Relaxed structures: F-43m GaP(110) on P63/mmc Na3Sb(10-10)

5 cells of GaP(110) on 2 of Na3Sb(10-10), with [001] along [1-210]; the film is strained by −1.9% and −2.5% in the plane and +1.5% along its normal. The learned potential PET-MAD placed the film on the substrate, for up to three pairs of terminations. DFT then relaxed up to 6 Å on each side of the interface, with the rest of the substrate held and the rest of the film rigid, and the same atoms of each slab alone.

The interface (50 Ga, 60 Na, 50 P and 20 Sb atoms), relaxed in r2SCAN+rVV10:
180
Lattice="5.2981 0 0 0 18.8544 0 0 0 56" pbc="T T F"
Na 2.652 7.079 6.989
Na 2.652 16.506 6.989
Na 0.001 0.724 8.538
Na 5.296 3.985 8.54
Sb 0.003 7.069 8.474
Na 0.001 10.151 8.538
Na 5.296 13.412 8.54
Sb 0.003 16.496 8.474
Sb 2.648 2.356 9.787
Sb 2.648 11.783 9.787
Na 2.639 5.499 9.998
Na 2.649 8.635 10.005
Na 2.639 14.926 9.998
Na 2.649 18.062 10.005
Na 0.001 2.349 11.462
Na 0.001 7.059 11.515
Na 0.001 11.776 11.462
Na 0.001 16.487 11.515
Na 2.649 0.789 13.012
Na 2.649 3.924 13.012
Sb 2.649 7.07 13.012
Na 2.649 10.216 13.012
Na 2.649 13.351 13.012
Sb 2.649 16.498 13.012
Sb 0 2.357 14.541
Na 0 5.503 14.541
Na 0 8.638 14.541
Sb 0 11.784 14.541
Na 0 14.93 14.541
Na 0 18.065 14.541
Na 2.649 2.357 16.071
Na 2.649 7.07 16.071
Na 2.649 11.784 16.071
Na 2.649 16.498 16.071
Na 0 0.789 17.6
Na 0 3.924 17.6
Sb 0 7.07 17.6
Na 0 10.216 17.6
Na 0 13.351 17.6
Sb 0 16.498 17.6
Sb 2.649 2.357 19.13
Na 2.649 5.503 19.13
Na 2.649 8.638 19.13
Sb 2.649 11.784 19.13
Na 2.649 14.93 19.13
Na 2.649 18.065 19.13
Na 0 2.357 20.659
Na 0 7.07 20.659
Na 0 11.784 20.659
Na 0 16.498 20.659
Na 2.649 0.789 22.189
Na 2.649 3.924 22.189
Sb 2.649 7.07 22.189
Na 2.649 10.216 22.189
Na 2.649 13.351 22.189
Sb 2.649 16.498 22.189
Sb 0 2.357 23.718
Na 0 5.503 23.718
Na 0 8.638 23.718
Sb 0 11.784 23.718
Na 0 14.93 23.718
Na 0 18.065 23.718
Na 2.623 6.976 25.247
Na 2.595 11.58 25.213
Na 2.657 1.84 25.336
Na 2.678 16.384 25.275
Na 5.249 3.804 26.443
Na 5.231 10.062 26.634
Na 4.838 13.465 26.632
Sb 5.249 6.967 26.848
Sb 0.06 16.565 26.785
Na 2.577 5.513 28.203
Na 0.212 0.601 28.323
Na 2.482 8.549 28.318
Sb 2.791 11.618 28.284
Na 2.799 17.524 28.292
Sb 2.921 2.464 28.421
Na 1.333 14.567 28.835
Na 0.061 3.659 29.516
Na 0.038 11.054 29.594
Ga 2.634 3.26 31.105
P 1.401 5.317 31.118
P 1.323 9.095 31.093
Ga 2.623 11.086 31.094
P 1.296 16.642 31.081
P 1.106 1.486 31.208
P 1.22 12.963 31.242
Ga 2.482 7.227 31.686
Ga 2.373 18.562 31.742
Ga 2.423 14.785 31.815
P 4.001 3.425 33.104
Ga 0.145 5.266 33.121
Ga 0.148 9.138 33.142
P 4.018 10.986 33.088
Ga 0.102 16.659 33.176
Ga 0.082 1.578 33.272
P 4.13 7.208 33.264
Ga 0.103 12.836 33.263
P 4.091 14.756 33.341
P 4.039 18.531 33.303
Ga 2.776 3.461 35.131
P 1.381 5.318 35.147
Ga 2.787 10.962 35.125
P 1.406 1.572 35.195
Ga 2.748 7.204 35.18
P 1.395 9.103 35.151
P 1.413 12.845 35.195
Ga 2.717 14.763 35.234
P 1.371 16.643 35.168
Ga 2.72 18.518 35.229
Ga 0.106 1.553 37.127
P 4.054 3.439 37.127
Ga 0.106 5.324 37.127
P 4.054 7.21 37.127
Ga 0.106 9.095 37.127
P 4.054 10.981 37.127
Ga 0.106 12.866 37.127
P 4.054 14.752 37.127
Ga 0.106 16.637 37.127
P 4.054 18.523 37.127
P 1.405 1.554 39.076
Ga 2.755 3.439 39.076
P 1.405 5.325 39.076
Ga 2.755 7.21 39.076
P 1.405 9.095 39.076
Ga 2.755 10.981 39.076
P 1.405 12.866 39.076
Ga 2.755 14.752 39.076
P 1.405 16.637 39.076
Ga 2.755 18.522 39.076
Ga 0.106 1.553 41.025
P 4.054 3.439 41.025
Ga 0.106 5.324 41.025
P 4.054 7.21 41.025
Ga 0.106 9.095 41.025
P 4.054 10.981 41.025
Ga 0.106 12.866 41.025
P 4.054 14.752 41.025
Ga 0.106 16.637 41.025
P 4.054 18.523 41.025
P 1.405 1.554 42.974
Ga 2.755 3.439 42.974
P 1.405 5.325 42.974
Ga 2.755 7.21 42.974
P 1.405 9.095 42.974
Ga 2.755 10.981 42.974
P 1.405 12.866 42.974
Ga 2.755 14.752 42.974
P 1.405 16.637 42.974
Ga 2.755 18.522 42.974
Ga 0.087 1.553 44.893
P 4.029 3.439 44.94
Ga 0.087 5.324 44.893
P 4.029 7.21 44.94
Ga 0.087 9.095 44.893
P 4.029 10.98 44.94
Ga 0.087 12.866 44.893
P 4.029 14.751 44.94
Ga 0.087 16.637 44.893
P 4.029 18.522 44.94
P 1.4 1.551 46.841
P 1.4 5.322 46.841
P 1.4 9.093 46.841
P 1.4 12.864 46.841
P 1.4 16.634 46.841
Ga 2.757 3.437 46.948
Ga 2.757 7.207 46.948
Ga 2.757 10.978 46.948
Ga 2.757 14.749 46.948
Ga 2.757 18.52 46.948
Ga 5.019 1.549 48.428
Ga 5.019 5.32 48.428
Ga 5.019 9.091 48.428
Ga 5.019 12.861 48.428
Ga 5.019 16.632 48.428
P 3.873 3.434 49.046
P 3.873 7.204 49.046
P 3.873 10.975 49.046
P 3.873 14.746 49.046
P 3.873 18.517 49.046

The strained slab of F-43m GaP(110) alone (50 Ga and 50 P atoms), relaxed in r2SCAN+rVV10:
100
Lattice="5.2981 0 0 0 18.8544 0 0 0 32" pbc="T T F"
P 1.214 1.55 7.006
P 1.214 5.321 7.006
P 1.214 9.092 7.006
P 1.214 12.863 7.006
P 1.214 16.633 7.006
Ga 2.36 3.436 7.622
Ga 2.36 7.208 7.622
Ga 2.36 10.978 7.621
Ga 2.36 14.749 7.621
Ga 2.36 18.52 7.622
Ga 0.099 1.553 9.103
Ga 0.099 5.324 9.103
Ga 0.099 9.095 9.103
Ga 0.099 12.866 9.103
Ga 0.099 16.636 9.103
P 4.04 3.438 9.207
P 4.04 7.209 9.206
P 4.04 10.98 9.206
P 4.04 14.751 9.206
P 4.04 18.522 9.206
P 1.373 1.555 11.11
P 1.373 5.326 11.11
P 1.373 9.097 11.11
P 1.373 12.868 11.11
P 1.373 16.639 11.11
Ga 2.73 3.441 11.155
Ga 2.73 7.212 11.155
Ga 2.73 10.982 11.155
Ga 2.73 14.753 11.155
Ga 2.73 18.524 11.155
Ga 0.098 1.556 13.075
P 4.046 3.441 13.075
Ga 0.098 5.327 13.075
P 4.046 7.212 13.075
Ga 0.098 9.097 13.075
P 4.046 10.983 13.075
Ga 0.098 12.868 13.075
P 4.046 14.754 13.075
Ga 0.098 16.639 13.075
P 4.046 18.525 13.075
P 1.397 1.556 15.024
Ga 2.747 3.441 15.024
P 1.397 5.327 15.024
Ga 2.747 7.212 15.024
P 1.397 9.098 15.024
Ga 2.747 10.983 15.024
P 1.397 12.869 15.024
Ga 2.747 14.754 15.024
P 1.397 16.64 15.024
Ga 2.747 18.525 15.024
Ga 0.098 1.556 16.973
P 4.046 3.441 16.974
Ga 0.098 5.327 16.973
P 4.046 7.212 16.974
Ga 0.098 9.097 16.973
P 4.046 10.983 16.974
Ga 0.098 12.868 16.973
P 4.046 14.754 16.974
Ga 0.098 16.639 16.973
P 4.046 18.525 16.974
P 1.397 1.556 18.923
Ga 2.747 3.441 18.922
P 1.397 5.327 18.923
Ga 2.747 7.212 18.922
P 1.397 9.098 18.923
Ga 2.747 10.983 18.922
P 1.397 12.869 18.923
Ga 2.747 14.754 18.922
P 1.397 16.64 18.923
Ga 2.747 18.525 18.922
Ga 0.08 1.555 20.841
Ga 0.08 5.326 20.841
Ga 0.08 9.097 20.841
Ga 0.08 12.868 20.841
Ga 0.08 16.639 20.841
P 4.021 3.441 20.888
P 4.021 7.212 20.888
P 4.021 10.983 20.888
P 4.021 14.753 20.888
P 4.021 18.524 20.888
P 1.392 1.553 22.789
P 1.392 5.324 22.789
P 1.392 9.095 22.789
P 1.392 12.866 22.789
P 1.392 16.637 22.789
Ga 2.749 3.439 22.896
Ga 2.749 7.21 22.896
Ga 2.749 10.981 22.896
Ga 2.749 14.752 22.896
Ga 2.749 18.522 22.896
Ga 5.011 1.551 24.376
Ga 5.011 5.322 24.376
Ga 5.011 9.093 24.376
Ga 5.011 12.864 24.376
Ga 5.011 16.635 24.376
P 3.865 3.436 24.994
P 3.865 7.207 24.994
P 3.865 10.977 24.994
P 3.865 14.748 24.994
P 3.865 18.519 24.994
